Relaxed structures: Pn-3m Cu2O(111) on P63mc AlN(10-10)

1 cell of Cu2O(111) on 2 of AlN(10-10), with [1-10] along [1-21-3]; the film is strained by +3.5% and −4.2% in the plane and +0.6% along its normal. The learned potential PET-MAD placed the film on the substrate, for up to three pairs of terminations. DFT then relaxed up to 6 Å on each side of the interface, with the rest of the substrate held and the rest of the film rigid, and the same atoms of each slab alone.

The interface (28 Al, 36 Cu, 28 N and 18 O atoms), relaxed in r2SCAN+rVV10:
110
Lattice="3.1016 4.9718 0 -3.1016 4.9718 0 0 0 53.76" pbc="T T F"
N -0.002 3.088 7.266
N -0.002 8.06 7.266
Al -0.003 4.838 7.462
Al -0.003 9.81 7.462
Al -1.552 2.504 8.032
Al 1.55 2.504 8.032
N -1.553 5.576 8.095
N 1.548 5.576 8.095
N -1.552 3.065 9.905
N 1.55 3.065 9.905
Al -1.552 4.949 9.941
Al 1.55 4.949 9.941
N -0.002 0.586 10.792
Al -0.001 2.49 10.788
N -0.002 5.558 10.792
Al -0.001 7.461 10.788
N 0 3.066 12.586
Al 0 4.963 12.586
N 0 8.038 12.586
Al 0 9.935 12.586
N -1.551 5.552 13.482
N 1.551 5.552 13.482
Al -1.551 7.449 13.482
Al 1.551 7.449 13.482
N -1.551 3.066 15.272
N 1.551 3.066 15.272
Al -1.551 4.963 15.272
Al 1.551 4.963 15.272
N 0 0.58 16.168
Al 0 2.478 16.168
N 0 5.552 16.168
Al 0 7.449 16.168
N 0 3.066 17.958
Al 0 4.963 17.958
N 0 8.038 17.958
Al 0 9.935 17.958
N -1.551 5.552 18.854
N 1.551 5.552 18.854
Al -1.551 7.449 18.854
Al 1.551 7.449 18.854
N -1.55 3.064 20.644
N 1.552 3.073 20.643
Al -1.55 4.964 20.652
Al 1.552 4.973 20.658
N 0.009 0.581 21.545
Al 0.005 2.472 21.524
N -0.007 5.552 21.546
Al -0.002 7.444 21.523
N 0.011 3.083 23.323
N -0.007 8.055 23.322
Al 0.014 4.979 23.376
Al 3.091 4.979 23.376
Al 1.552 7.404 24.076
N -1.549 5.545 24.234
N 1.553 5.605 24.171
Al -1.548 7.415 24.174
O 1.559 3.105 25.832
Cu -1.546 5.08 26.079
Cu 1.561 4.962 26.223
Cu -0.012 2.579 26.632
Cu 0.032 7.555 26.627
O 1.559 6.666 27.049
O -1.537 4.98 27.984
Cu 0.014 4.24 28.709
Cu -1.537 6.678 28.739
Cu 0.013 9.213 28.709
Cu 1.562 6.675 28.856
O 1.565 3.448 29.387
O 1.566 6.629 30.668
Cu 0.016 0.895 31.226
Cu -1.532 3.38 31.227
Cu 1.567 3.38 31.228
Cu 0.014 5.867 31.228
O -1.535 5.099 31.854
O 1.567 3.319 33.065
Cu 0.014 2.553 33.69
Cu -1.534 5.037 33.691
Cu 1.57 5.037 33.69
Cu 0.016 7.524 33.688
O 1.566 6.756 34.316
O -1.535 4.976 35.527
Cu 0.016 4.21 36.151
Cu -1.532 6.695 36.152
Cu 1.567 6.694 36.153
Cu 0.014 9.182 36.152
O 1.566 3.442 36.778
O 1.567 6.633 37.989
Cu 0.016 0.895 38.613
Cu -1.532 3.38 38.614
Cu 1.567 3.38 38.615
Cu 0.014 5.867 38.615
O -1.535 5.099 39.24
O 1.567 3.319 40.452
Cu 0.014 2.553 41.077
Cu -1.534 5.037 41.077
Cu 1.57 5.037 41.076
Cu 0.016 7.524 41.075
O 1.566 6.756 41.702
O -1.527 4.943 42.885
Cu -0.039 9.161 43.348
Cu 0.012 4.159 43.511
Cu 1.785 6.614 43.534
Cu -1.542 6.679 43.462
O 1.566 3.413 44.107
O 1.981 6.438 45.373
Cu -0.431 8.102 45.639
Cu 0.332 5.732 45.837
Cu -1.14 3.236 45.898
Cu -2.657 5.586 45.868
O -1.117 4.922 46.543

The strained slab of Pn-3m Cu2O(111) alone (36 Cu and 18 O atoms), relaxed in r2SCAN+rVV10:
54
Lattice="3.1016 4.9718 0 -3.1016 4.9718 0 0 0 34.56" pbc="T T F"
O 1.121 3.492 6.868
Cu 1.165 5.178 7.499
Cu -0.331 2.677 7.566
Cu -0.439 7.813 7.553
Cu -2.677 5.288 7.835
O 1.127 6.942 8.032
O -1.514 4.989 9.308
Cu 0.02 4.234 9.943
Cu 1.373 6.757 9.874
Cu -1.525 6.692 9.97
Cu 0.084 9.2 10.088
O 1.571 3.46 10.545
O 1.577 6.622 11.711
Cu 0.025 0.887 12.358
Cu -1.523 3.372 12.36
Cu 1.576 3.371 12.361
Cu 0.023 5.859 12.36
O -1.526 5.091 12.986
O 1.576 3.31 14.197
Cu 0.023 2.545 14.822
Cu -1.525 5.029 14.823
Cu 1.579 5.029 14.822
Cu 0.025 7.516 14.821
O 1.575 6.748 15.448
O -1.526 4.968 16.66
Cu 0.025 4.201 17.283
Cu -1.523 6.687 17.284
Cu 1.576 6.686 17.285
Cu 0.023 9.174 17.285
O 1.575 3.434 17.91
O 1.576 6.625 19.122
Cu 0.025 0.887 19.745
Cu -1.523 3.372 19.746
Cu 1.576 3.371 19.747
Cu 0.023 5.859 19.747
O -1.526 5.091 20.372
O 1.576 3.31 21.584
Cu 0.023 2.545 22.209
Cu -1.525 5.029 22.209
Cu 1.579 5.029 22.208
Cu 0.025 7.516 22.207
O 1.575 6.748 22.834
O -1.518 4.935 24.017
Cu -0.03 9.152 24.48
Cu 0.021 4.15 24.643
Cu -1.533 6.671 24.594
Cu 1.794 6.606 24.666
O 1.575 3.405 25.239
O 1.991 6.43 26.505
Cu -0.422 8.094 26.771
Cu -1.131 3.228 27.03
Cu -2.648 5.578 27
Cu 0.341 5.724 26.969
O -1.108 4.914 27.675
